Relaxed structures from a DFT study of acac adsorbed on Si-terminated MnP-type RhSi(011) (axes b < a < c)

They can include metastable forms and reference structures, such as a clean host or a free molecule. Learned potentials proposed many of the starting structures, and made any amorphous part.

A slab (C5H7O2Rh48Si48), relaxed in rev-vdW-DF2 with the first 48 atoms held:
110
Lattice="13.2151 0 0 -5.5688 11.9845 0 0 0 25" pbc="T T F"
Si 12.645 1.027 6
Si 5.431 1.414 6
Si 7.949 4.023 6
Si 0.735 4.41 6
Si 3.253 7.019 6
Si 9.255 7.406 6
Si -1.443 10.016 6
Si 4.559 10.403 6
Rh 10.353 0.718 6.726
Rh 1.421 2.201 6.726
Rh 5.657 3.714 6.726
Rh 9.94 5.197 6.726
Rh 0.961 6.71 6.726
Rh 5.244 8.194 6.726
Rh -3.735 9.707 6.726
Rh 0.548 11.19 6.726
Rh 3.475 0.243 6.992
Rh 7.711 1.756 6.992
Rh -1.221 3.239 6.992
Rh 3.015 4.752 6.992
Rh 7.298 6.235 6.992
Rh -1.681 7.748 6.992
Rh 2.602 9.231 6.992
Rh 6.838 10.744 6.992
Si 3.701 2.543 7.718
Si 9.702 2.93 7.718
Si -0.995 5.539 7.718
Si 5.006 5.926 7.718
Si 7.524 8.535 7.718
Si 0.31 8.922 7.718
Si 2.828 11.531 7.718
Si -4.386 11.918 7.718
Si 0.161 2.173 8.795
Si 6.162 2.559 8.795
Si 8.68 5.169 8.795
Si 1.466 5.556 8.795
Si 3.984 8.165 8.795
Si -3.23 8.552 8.795
Si -0.712 11.161 8.795
Si 5.289 11.548 8.795
Rh 6.848 0.35 9.521
Rh 11.084 1.863 9.521
Rh 2.152 3.346 9.521
Rh 6.388 4.859 9.521
Rh -2.544 6.343 9.521
Rh 1.692 7.856 9.521
Rh 5.975 9.339 9.521
Rh -3.004 10.852 9.521
Rh 4.224 1.394 9.726
Rh 8.442 2.923 9.722
Rh -0.475 4.387 9.72
Rh 3.746 5.92 9.735
Rh 8.045 7.379 9.728
Rh -0.951 8.908 9.732
Rh 3.368 10.396 9.753
Rh 7.562 11.905 9.762
Si 9.139 0.72 10.491
Si 1.94 1.087 10.453
Si 4.434 3.704 10.484
Si 10.447 4.07 10.491
Si -0.27 6.691 10.482
Si 5.767 7.067 10.49
Si 8.23 9.69 10.464
Si 1.059 10.064 10.477
Si 4.756 9.375 11.644
Si -2.383 9.762 11.65
Si 5.615 0.475 11.653
Si 11.636 0.815 11.661
Si 0.915 3.467 11.658
Si 7.023 3.782 11.674
Si 9.422 6.425 11.675
Si 2.297 6.777 11.665
Rh 3.315 0.164 12.237
Rh 7.738 1.558 12.235
Rh -1.374 3.163 12.24
Rh -1.701 7.556 12.25
Rh 3.014 4.567 12.262
Rh 7.125 6.158 12.282
Rh 2.417 9.124 12.263
Rh 0.697 1.153 12.436
Rh 8.797 8.623 12.448
Rh 6.749 10.59 12.35
Rh 5.018 2.637 12.504
Rh 9.241 4.12 12.516
Rh 0.309 5.633 12.505
Rh 4.528 7.139 12.467
Rh -0.172 10.146 12.49
Rh 4.107 11.538 12.523
Si -4.15 10.922 12.95
Si 2.699 2.329 13.018
Si 1.808 11.331 12.996
Si 5.247 4.941 13.062
Si -1.993 5.31 13.054
Si 0.533 7.932 13.053
Si 9.983 1.926 13.259
Si 6.533 8.322 13.261
C 6.223 10.441 14.492
C 4.806 10.864 14.682
O 10.372 1.347 14.843
O 6.284 9.018 14.78
H 4.168 10.011 14.936
C 9.792 0.106 15.008
H 12.765 0.272 15.201
H 8.193 10.765 15.349
C 7.174 11.179 15.419
H 7.855 0.944 15.464
C 8.539 0.163 15.83
H 2.451 11.18 15.877
H 6.831 11.035 16.46
H 8.835 0.444 16.856

A slab (C5H7O2Rh48Si48), relaxed in rev-vdW-DF2 with the first 48 atoms held:
110
Lattice="13.2151 0 0 -5.5688 11.9845 0 0 0 25" pbc="T T F"
Si 12.645 1.027 6
Si 5.431 1.414 6
Si 7.949 4.023 6
Si 0.735 4.41 6
Si 3.253 7.019 6
Si 9.255 7.406 6
Si -1.443 10.016 6
Si 4.559 10.403 6
Rh 10.353 0.718 6.726
Rh 1.421 2.201 6.726
Rh 5.657 3.714 6.726
Rh 9.94 5.197 6.726
Rh 0.961 6.71 6.726
Rh 5.244 8.194 6.726
Rh -3.735 9.707 6.726
Rh 0.548 11.19 6.726
Rh 3.475 0.243 6.992
Rh 7.711 1.756 6.992
Rh -1.221 3.239 6.992
Rh 3.015 4.752 6.992
Rh 7.298 6.235 6.992
Rh -1.681 7.748 6.992
Rh 2.602 9.231 6.992
Rh 6.838 10.744 6.992
Si 3.701 2.543 7.718
Si 9.702 2.93 7.718
Si -0.995 5.539 7.718
Si 5.006 5.926 7.718
Si 7.524 8.535 7.718
Si 0.31 8.922 7.718
Si 2.828 11.531 7.718
Si -4.386 11.918 7.718
Si 0.161 2.173 8.795
Si 6.162 2.559 8.795
Si 8.68 5.169 8.795
Si 1.466 5.556 8.795
Si 3.984 8.165 8.795
Si -3.23 8.552 8.795
Si -0.712 11.161 8.795
Si 5.289 11.548 8.795
Rh 6.848 0.35 9.521
Rh 11.084 1.863 9.521
Rh 2.152 3.346 9.521
Rh 6.388 4.859 9.521
Rh -2.544 6.343 9.521
Rh 1.692 7.856 9.521
Rh 5.975 9.339 9.521
Rh -3.004 10.852 9.521
Rh 4.223 1.397 9.733
Rh 8.439 2.923 9.732
Rh -0.471 4.392 9.73
Rh 3.733 5.906 9.713
Rh 8.057 7.391 9.698
Rh -0.952 8.914 9.733
Rh 3.357 10.386 9.732
Rh 7.568 11.906 9.73
Si 5.765 7.078 10.421
Si 9.125 0.711 10.476
Si 1.929 1.083 10.489
Si 4.436 3.706 10.504
Si 10.449 4.077 10.476
Si -0.274 6.7 10.482
Si 8.243 9.693 10.494
Si 1.059 10.074 10.475
Si 5.608 0.487 11.672
Si 11.72 0.78 11.669
Si 0.932 3.463 11.672
Si 6.977 3.813 11.71
Si 9.437 6.46 11.653
Si 2.286 6.767 11.65
Si 4.787 9.431 11.709
Si -2.394 9.788 11.676
Rh 7.132 6.167 12.144
Rh 2.446 9.15 12.242
Rh 3.313 0.172 12.272
Rh 7.714 1.588 12.256
Rh -1.376 3.163 12.256
Rh 3.027 4.57 12.261
Rh -1.683 7.576 12.263
Rh 6.84 10.556 12.266
Rh 4.506 7.138 12.36
Rh 0.724 1.173 12.509
Rh 5.032 2.668 12.522
Rh 9.234 4.164 12.492
Rh 0.315 5.638 12.508
Rh 8.824 8.614 12.499
Rh -0.154 10.161 12.493
Rh 4.145 11.621 12.498
Si 9.943 1.949 13.028
Si -1.99 5.34 13.034
Si 0.546 7.95 13.04
Si 1.842 11.335 13.015
Si 2.724 2.358 13.065
Si -4.169 10.924 13.062
Si 5.263 5.032 13.225
Si 6.538 8.239 13.214
O 6.219 8.082 14.933
H 4.598 10.153 14.947
O 5.361 5.147 14.978
C 5.065 8.175 15.557
C 4.532 5.694 15.833
H 3.037 4.209 15.922
C 4.631 9.563 15.884
C 4.326 7.071 16.001
H 3.652 9.601 16.376
H 5.394 10.044 16.518
C 3.73 4.715 16.622
H 3.489 7.324 16.654
H 4.392 3.932 17.021
H 3.157 5.178 17.431

A slab (C5H7O2Rh48Si48), relaxed in rev-vdW-DF2 with the first 48 atoms held:
110
Lattice="13.2151 0 0 -5.5688 11.9845 0 0 0 25" pbc="T T F"
Si 12.645 1.027 6
Si 5.431 1.414 6
Si 7.949 4.023 6
Si 0.735 4.41 6
Si 3.253 7.019 6
Si 9.255 7.406 6
Si -1.443 10.016 6
Si 4.559 10.403 6
Rh 10.353 0.718 6.726
Rh 1.421 2.201 6.726
Rh 5.657 3.714 6.726
Rh 9.94 5.197 6.726
Rh 0.961 6.71 6.726
Rh 5.244 8.194 6.726
Rh -3.735 9.707 6.726
Rh 0.548 11.19 6.726
Rh 3.475 0.243 6.992
Rh 7.711 1.756 6.992
Rh -1.221 3.239 6.992
Rh 3.015 4.752 6.992
Rh 7.298 6.235 6.992
Rh -1.681 7.748 6.992
Rh 2.602 9.231 6.992
Rh 6.838 10.744 6.992
Si 3.701 2.543 7.718
Si 9.702 2.93 7.718
Si -0.995 5.539 7.718
Si 5.006 5.926 7.718
Si 7.524 8.535 7.718
Si 0.31 8.922 7.718
Si 2.828 11.531 7.718
Si -4.386 11.918 7.718
Si 0.161 2.173 8.795
Si 6.162 2.559 8.795
Si 8.68 5.169 8.795
Si 1.466 5.556 8.795
Si 3.984 8.165 8.795
Si -3.23 8.552 8.795
Si -0.712 11.161 8.795
Si 5.289 11.548 8.795
Rh 6.848 0.35 9.521
Rh 11.084 1.863 9.521
Rh 2.152 3.346 9.521
Rh 6.388 4.859 9.521
Rh -2.544 6.343 9.521
Rh 1.692 7.856 9.521
Rh 5.975 9.339 9.521
Rh -3.004 10.852 9.521
Rh 4.234 1.411 9.749
Rh 8.44 2.93 9.699
Rh -0.476 4.392 9.73
Rh 3.746 5.915 9.727
Rh 8.046 7.388 9.723
Rh -0.949 8.916 9.737
Rh 3.352 10.379 9.731
Rh 7.565 11.907 9.731
Si 9.135 0.706 10.456
Si 1.921 1.089 10.461
Si 4.444 3.698 10.535
Si 10.444 4.077 10.476
Si -0.262 6.7 10.486
Si 5.748 7.072 10.483
Si 8.242 9.693 10.482
Si 1.077 10.063 10.484
Si 5.621 0.43 11.635
Si 11.679 0.785 11.671
Si 0.912 3.477 11.66
Si 6.954 3.819 11.669
Si 9.433 6.46 11.662
Si 2.319 6.791 11.675
Si 4.72 9.441 11.688
Si -2.406 9.761 11.659
Rh 7.713 1.609 12.141
Rh 3.287 0.143 12.218
Rh 3.047 4.558 12.247
Rh 7.139 6.172 12.24
Rh -1.391 3.162 12.256
Rh -1.682 7.565 12.266
Rh 2.418 9.18 12.299
Rh 6.817 10.559 12.257
Rh -0.185 10.154 12.442
Rh 0.695 1.161 12.479
Rh 9.219 4.162 12.483
Rh 0.323 5.64 12.51
Rh 4.532 7.135 12.502
Rh 8.83 8.636 12.506
Rh 4.102 11.622 12.488
Rh 5 2.561 12.672
Si 9.908 1.941 13.031
Si 2.678 2.337 12.993
Si -1.993 5.332 13.034
Si -4.168 10.941 13.049
Si 0.545 7.958 13.062
Si 6.521 8.318 13.054
Si 1.804 11.397 13.207
Si 5.276 4.968 13.26
H 7.066 2.385 14.522
C 6.058 2.097 14.835
O 1.25 11.835 14.819
O 5.621 4.467 14.872
C 5.125 3.173 14.962
C 5.904 0.739 15.187
H -1.589 11.842 15.185
H 3.229 3.999 15.5
H 3.278 2.223 15.681
C 3.861 3.146 15.779
C 4.769 0.118 15.924
H -0.455 11.161 16.37
H 4.335 0.76 16.696
H 4.145 3.272 16.84

A slab (C5H7O2Rh48Si48), relaxed in rev-vdW-DF2 with the first 48 atoms held:
110
Lattice="13.2151 0 0 -5.5688 11.9845 0 0 0 25" pbc="T T F"
Si 12.645 1.027 6
Si 5.431 1.414 6
Si 7.949 4.023 6
Si 0.735 4.41 6
Si 3.253 7.019 6
Si 9.255 7.406 6
Si -1.443 10.016 6
Si 4.559 10.403 6
Rh 10.353 0.718 6.726
Rh 1.421 2.201 6.726
Rh 5.657 3.714 6.726
Rh 9.94 5.197 6.726
Rh 0.961 6.71 6.726
Rh 5.244 8.194 6.726
Rh -3.735 9.707 6.726
Rh 0.548 11.19 6.726
Rh 3.475 0.243 6.992
Rh 7.711 1.756 6.992
Rh -1.221 3.239 6.992
Rh 3.015 4.752 6.992
Rh 7.298 6.235 6.992
Rh -1.681 7.748 6.992
Rh 2.602 9.231 6.992
Rh 6.838 10.744 6.992
Si 3.701 2.543 7.718
Si 9.702 2.93 7.718
Si -0.995 5.539 7.718
Si 5.006 5.926 7.718
Si 7.524 8.535 7.718
Si 0.31 8.922 7.718
Si 2.828 11.531 7.718
Si -4.386 11.918 7.718
Si 0.161 2.173 8.795
Si 6.162 2.559 8.795
Si 8.68 5.169 8.795
Si 1.466 5.556 8.795
Si 3.984 8.165 8.795
Si -3.23 8.552 8.795
Si -0.712 11.161 8.795
Si 5.289 11.548 8.795
Rh 6.848 0.35 9.521
Rh 11.084 1.863 9.521
Rh 2.152 3.346 9.521
Rh 6.388 4.859 9.521
Rh -2.544 6.343 9.521
Rh 1.692 7.856 9.521
Rh 5.975 9.339 9.521
Rh -3.004 10.852 9.521
Rh 4.223 1.396 9.734
Rh 8.441 2.921 9.727
Rh -0.471 4.391 9.731
Rh 3.75 5.928 9.745
Rh 8.045 7.39 9.703
Rh -0.952 8.913 9.728
Rh 3.357 10.382 9.727
Rh 7.57 11.905 9.733
Si 9.129 0.71 10.464
Si 1.929 1.083 10.491
Si 4.439 3.712 10.485
Si 10.45 4.075 10.477
Si -0.267 6.699 10.471
Si 5.726 7.098 10.51
Si 8.244 9.691 10.487
Si 1.056 10.074 10.467
Si 9.432 6.444 11.641
Si 2.309 6.775 11.65
Si 5.606 0.479 11.662
Si 11.73 0.773 11.671
Si 0.938 3.459 11.668
Si 6.991 3.802 11.676
Si 4.795 9.402 11.692
Si -2.383 9.794 11.668
Rh 7.721 1.582 12.242
Rh 3.041 4.571 12.237
Rh 7.123 6.174 12.158
Rh -1.682 7.568 12.243
Rh 2.433 9.151 12.232
Rh 3.316 0.175 12.278
Rh -1.374 3.16 12.254
Rh 6.85 10.54 12.27
Rh 0.73 1.176 12.514
Rh 5.031 2.655 12.491
Rh 9.233 4.157 12.494
Rh 0.323 5.634 12.493
Rh 8.855 8.609 12.486
Rh -0.158 10.158 12.492
Rh 4.15 11.609 12.469
Rh 4.469 7.178 12.645
Si 9.947 1.939 13.021
Si -1.987 5.337 13.031
Si 0.537 7.945 13.021
Si 1.839 11.341 12.992
Si 2.732 2.364 13.072
Si -4.159 10.924 13.057
Si 5.334 4.961 13.226
Si 6.643 8.234 13.266
H 4.607 10.187 14.633
C 4.749 8.033 14.769
O 6.137 8.066 14.889
O 5.394 4.95 14.977
C 3.96 6.876 15.128
H 3.081 9.388 15.144
C 4.175 9.354 15.215
H 2.935 7.141 15.406
C 4.319 5.571 15.465
H 3.077 3.877 15.766
H 4.486 9.498 16.265
C 3.468 4.731 16.35
H 2.634 5.288 16.79
H 4.093 4.302 17.15

A slab (C5H7O2Rh48Si48), relaxed in rev-vdW-DF2 with the first 48 atoms held:
110
Lattice="13.2151 0 0 -5.5688 11.9845 0 0 0 25" pbc="T T F"
Si 12.645 1.027 6
Si 5.431 1.414 6
Si 7.949 4.023 6
Si 0.735 4.41 6
Si 3.253 7.019 6
Si 9.255 7.406 6
Si -1.443 10.016 6
Si 4.559 10.403 6
Rh 10.353 0.718 6.726
Rh 1.421 2.201 6.726
Rh 5.657 3.714 6.726
Rh 9.94 5.197 6.726
Rh 0.961 6.71 6.726
Rh 5.244 8.194 6.726
Rh -3.735 9.707 6.726
Rh 0.548 11.19 6.726
Rh 3.475 0.243 6.992
Rh 7.711 1.756 6.992
Rh -1.221 3.239 6.992
Rh 3.015 4.752 6.992
Rh 7.298 6.235 6.992
Rh -1.681 7.748 6.992
Rh 2.602 9.231 6.992
Rh 6.838 10.744 6.992
Si 3.701 2.543 7.718
Si 9.702 2.93 7.718
Si -0.995 5.539 7.718
Si 5.006 5.926 7.718
Si 7.524 8.535 7.718
Si 0.31 8.922 7.718
Si 2.828 11.531 7.718
Si -4.386 11.918 7.718
Si 0.161 2.173 8.795
Si 6.162 2.559 8.795
Si 8.68 5.169 8.795
Si 1.466 5.556 8.795
Si 3.984 8.165 8.795
Si -3.23 8.552 8.795
Si -0.712 11.161 8.795
Si 5.289 11.548 8.795
Rh 6.848 0.35 9.521
Rh 11.084 1.863 9.521
Rh 2.152 3.346 9.521
Rh 6.388 4.859 9.521
Rh -2.544 6.343 9.521
Rh 1.692 7.856 9.521
Rh 5.975 9.339 9.521
Rh -3.004 10.852 9.521
Rh 4.229 1.397 9.73
Rh 8.436 2.918 9.731
Rh -0.47 4.393 9.708
Rh 3.745 5.916 9.735
Rh 8.049 7.387 9.731
Rh -0.952 8.916 9.732
Rh 3.35 10.383 9.729
Rh 7.564 11.91 9.717
Si 9.111 0.721 10.489
Si 1.94 1.074 10.461
Si 4.431 3.703 10.487
Si 10.44 4.083 10.47
Si -0.271 6.701 10.482
Si 5.756 7.073 10.483
Si 8.269 9.697 10.472
Si 1.05 10.077 10.485
Si 11.658 0.804 11.645
Si 5.625 0.478 11.678
Si 0.93 3.478 11.654
Si 7.025 3.774 11.68
Si 9.44 6.442 11.68
Si 2.315 6.787 11.668
Si 4.734 9.431 11.654
Si -2.416 9.806 11.714
Rh 3.297 0.174 12.248
Rh -1.365 3.176 12.179
Rh 6.832 10.553 12.186
Rh 7.747 1.572 12.309
Rh 3.014 4.575 12.273
Rh 7.142 6.157 12.258
Rh -1.69 7.575 12.26
Rh 2.433 9.157 12.26
Rh 0.684 1.167 12.426
Rh 4.145 11.605 12.45
Rh 5.017 2.644 12.509
Rh 9.25 4.127 12.501
Rh 0.32 5.646 12.507
Rh 4.543 7.16 12.505
Rh 8.836 8.64 12.491
Rh -0.164 10.169 12.504
Si 2.695 2.325 13.043
Si 5.247 4.945 13.042
Si -1.981 5.315 13.035
Si 0.535 7.951 13.037
Si 6.542 8.35 13.049
Si 1.849 11.338 13.059
Si -4.213 10.962 13.214
Si 10.022 1.917 13.253
H 6.526 11.786 14.418
O 10.577 1.738 14.922
O -4.284 11.139 14.992
C 12.543 0.475 15.16
C 11.775 1.598 15.47
H -0.846 3.596 15.485
C 0.591 0.063 15.638
C -1.009 2.797 16.238
H 1.956 1.355 16.634
H -0.087 2.667 16.807
C 1.265 0.529 16.886
H 11.392 3.14 16.891
H -3.686 11.694 17.276
H 0.564 0.87 17.654
